Relaxed structures: P63/mmc Hf(0001) on P4/mmm TiAl(101)

3 cells of Hf(0001) on 2 of TiAl(101), with [01-10] along [010]; the film is strained by +3.4% and +1.8% in the plane and −0.9% along its normal. The learned potential PET-MAD placed the film on the substrate, for up to three pairs of terminations. DFT then relaxed up to 6 Å on each side of the interface, with the rest of the substrate held and the rest of the film rigid, and the same atoms of each slab alone.

The interface (Al10Hf15Ti10), relaxed in r2SCAN+rVV10:
35
Lattice="-5.6124 0 0 -2.8062 -4.9365 0 0 0 35.84" pbc="T T F"
Al -7.017 -3.885 7.091
Al -4.211 -3.885 7.091
Ti -5.614 -1.431 7.212
Ti -2.808 -1.431 7.212
Ti -5.614 -4.78 9.492
Ti -2.807 -4.78 9.492
Al -4.208 -2.311 9.468
Al -1.402 -2.311 9.468
Ti -5.612 -3.19 11.781
Ti -2.806 -3.19 11.781
Al -4.209 -0.722 11.781
Al -1.403 -0.722 11.781
Al -7.026 -4.095 14.076
Al -4.199 -4.093 14.073
Ti -5.609 -1.649 14.098
Ti -2.803 -1.628 14.097
Ti -5.62 -4.875 16.327
Ti -5.624 -0.115 16.279
Al -4.107 -2.49 16.454
Al -1.473 -2.491 16.498
Hf -2.695 -4.177 18.865
Hf -5.516 -2.6 18.933
Hf -2.7 -0.952 18.923
Hf -6.44 -4.241 21.345
Hf -3.585 -2.591 21.331
Hf -0.802 -0.906 21.33
Hf -2.701 -4.236 23.805
Hf -5.507 -2.591 23.805
Hf -2.701 -0.945 23.805
Hf -6.419 -4.241 26.351
Hf -3.613 -2.595 26.351
Hf -0.807 -0.95 26.351
Hf -2.696 -4.246 28.733
Hf -5.502 -2.601 28.733
Hf -2.696 -0.955 28.733

The strained slab of P63/mmc Hf(0001) alone (Hf15), relaxed in r2SCAN+rVV10:
15
Lattice="-5.6124 0 0 -2.8062 -4.9365 0 0 0 23.04" pbc="T T F"
Hf -2.696 -4.206 6.676
Hf -5.5 -2.561 6.676
Hf -2.696 -0.916 6.676
Hf -6.416 -4.205 9.005
Hf -3.609 -2.56 9.007
Hf -0.803 -0.914 9.006
Hf -2.696 -4.22 11.521
Hf -5.502 -2.574 11.521
Hf -2.696 -0.929 11.521
Hf -6.414 -4.225 14.068
Hf -3.608 -2.579 14.068
Hf -0.802 -0.934 14.068
Hf -2.691 -4.23 16.449
Hf -5.497 -2.585 16.449
Hf -2.691 -0.939 16.449
